Relaxed crystal structures

GaCrSe3 (Pnma), relaxed in r2SCAN:
{"group": "Pnma", "cell": {"a": 10.268, "b": 3.762, "c": 12.494}, "sites": [["Ga", "4c", 0.2344, 0.25, 0.2066], ["Cr", "4c", 0.4032, 0.25, 0.89], ["Se", "4c", 0.2655, 0.25, 0.3955], ["Se", "4c", 0.4091, 0.25, 0.6817], ["Se", "4c", 0.4271, 0.25, 0.0952]]}

Fe3CoGa (R-3m), relaxed in r2SCAN:
{"group": "R-3m", "cell": {"a": 4.053, "c": 24.92}, "sites": [["Fe", "3a", 0, 0, 0], ["Fe", "6c", 0, 0, 0.1032], ["Fe", "6c", 0, 0, 0.2016], ["Co", "6c", 0, 0, 0.3001], ["Ga", "6c", 0, 0, 0.3979], ["Fe", "3b", 0, 0, 0.5]]}

CoNi3Ga (R-3m), relaxed in r2SCAN:
{"group": "R-3m", "cell": {"a": 3.974, "c": 24.339}, "sites": [["Ni", "3a", 0, 0, 0], ["Ni", "6c", 0, 0, 0.1001], ["Ni", "6c", 0, 0, 0.1986], ["Co", "6c", 0, 0, 0.2997], ["Ga", "6c", 0, 0, 0.4019], ["Ni", "3b", 0, 0, 0.5]]}
